Relaxed structures from a DFT study of the aqueous cleavage of the In-O bond of In(OH)2(H2O)-OGa(OH)2(H2O) (a cluster model of an oxide of In, Ga, Zn or Sn, such as IGZO or ITO) by H2O2 (keeping its O-O bond); 3 further explicit waters

They can include metastable forms and fragments. Learned potentials proposed many of the starting structures.

The reactants' complex (1 Ga, 16 H, 1 In and 12 O atoms, singlet), relaxed in B3LYP-D4 in a continuum of water:
30
pbc="F F F"
O 2.758 1.216 -0.882
Ga 1.881 -0.34 -1.422
O 0.811 -0.059 -2.916
O 2.946 -1.816 -1.694
O 0.756 -0.567 0.088
In -0.44 1.01 0.93
O -0.957 0.602 2.878
O 1.544 2.064 1.246
O -1.051 2.591 -0.252
O -1.762 1.851 -2.652
O -1.727 0.413 -2.527
O -0.996 -2.045 3.24
O -1.104 -2.541 0.595
O -2.213 -0.116 0.076
H 2.901 1.85 -1.6
H 0.98 -0.705 -3.618
H -1.8 -2.257 3.738
H 3.603 -1.915 -0.989
H -1.096 -2.509 1.59
H 2.027 1.738 2.023
H -0.367 3.277 -0.271
H -0.752 0.191 -2.69
H -1.477 2.164 -1.73
H 2.106 1.811 0.436
H 0.248 -1.409 0.11
H -0.99 -1.047 3.16
H -1.32 -3.451 0.342
H -0.35 1.049 3.489
H -2.136 0.028 -0.907
H -2.022 -1.078 0.208

The products' complex (1 Ga, 16 H, 1 In and 12 O atoms, singlet), relaxed in B3LYP-D4 in a continuum of water:
30
pbc="F F F"
O -0.154 -1.493 1.663
Ga -1.909 -0.834 1.639
O -1.69 1.019 1.703
O -2.711 -1.151 -0.025
O -2.81 -1.599 3.058
In 0.524 0.721 -1.543
O 2.483 0.668 -2.229
O 0.884 -1.334 -0.741
O -1.455 -0.099 -1.984
O -0.117 2.403 -2.694
O -1.571 2.511 -2.695
O 0.452 1.638 0.42
O 3.536 -0.75 -0.25
O 2.039 0.155 1.97
H -0.099 -2.384 2.04
H -2.49 1.496 1.439
H 0.443 -1.455 0.16
H -2.901 -2.089 -0.179
H 2.757 1.544 -2.54
H 1.85 -1.403 -0.554
H -1.955 0.7 -2.259
H -1.961 -0.531 -1.199
H 3.354 -0.149 -1.027
H -1.749 3.102 -1.942
H -0.438 1.458 0.891
H -3.758 -1.403 3.025
H 4.35 -1.235 -0.452
H 2.669 -0.196 1.306
H 1.127 1.193 1.014
H 1.301 -0.502 1.984

An intermediate (1 Ga, 16 H, 1 In and 12 O atoms, singlet), relaxed in B3LYP-D4 in a continuum of water:
30
pbc="F F F"
O -1.061 -2.562 0.032
Ga 0.385 -2.389 1.203
O 1.433 -3.896 1.367
O -0.118 -1.735 2.868
O 1.382 -0.906 0.558
In 0.39 0.869 -0.29
O -0.632 2.76 -1.061
O -0.918 -0.456 -1.56
O 1.887 1.092 -1.724
O -0.647 0.826 2.53
O -1.176 0.709 1.18
O 0.883 -0.528 -3.601
O -2.674 2.808 0.64
O 1.332 2.146 1.371
H -1.098 -3.441 -0.373
H 1.512 -4.367 0.524
H 1.377 0.089 -2.986
H -0.86 -2.224 3.254
H -0.869 2.709 -2.001
H -0.387 -0.654 -2.374
H 1.94 2.015 -2.014
H -2.217 1.972 0.953
H -0.446 -0.136 2.749
H -1.023 -1.321 -1.056
H 2.158 -1.164 0.037
H 1.433 -1.323 -3.664
H -3.539 2.523 0.308
H -1.485 2.897 -0.556
H 0.785 1.784 2.117
H 2.251 1.903 1.567

An intermediate (1 Ga, 16 H, 1 In and 12 O atoms, singlet), relaxed in B3LYP-D4 in a continuum of water:
30
pbc="F F F"
O -0.258 -2.958 0.799
Ga 1.479 -2.535 0.283
O 2.733 -3.689 0.959
O 1.464 -2.254 -1.565
O 1.679 -0.751 0.922
In 0.319 0.904 0.421
O 1.709 2.03 -0.691
O -1.33 -0.561 0.795
O 0.222 1.837 2.295
O 0.876 0.723 -2.747
O 0.121 -0.098 -1.83
O -2.036 3.196 1.993
O -2.617 0.105 -1.571
O -1.322 2.224 -0.411
H -0.3 -3.398 1.661
H 3.594 -3.57 0.529
H -1.182 2.737 2.253
H 1.165 -3.026 -2.069
H -1.771 -0.093 -2.027
H -1.001 -1.516 0.828
H 0.208 1.169 2.997
H 0.64 -0.985 -1.808
H 1.348 1.329 -2.08
H -1.981 -0.512 0.061
H 2.6 -0.447 0.959
H -1.879 4.142 2.134
H -3.331 -0.117 -2.186
H 2.609 1.787 -0.427
H -1.755 2.668 0.368
H -2.003 1.66 -0.845
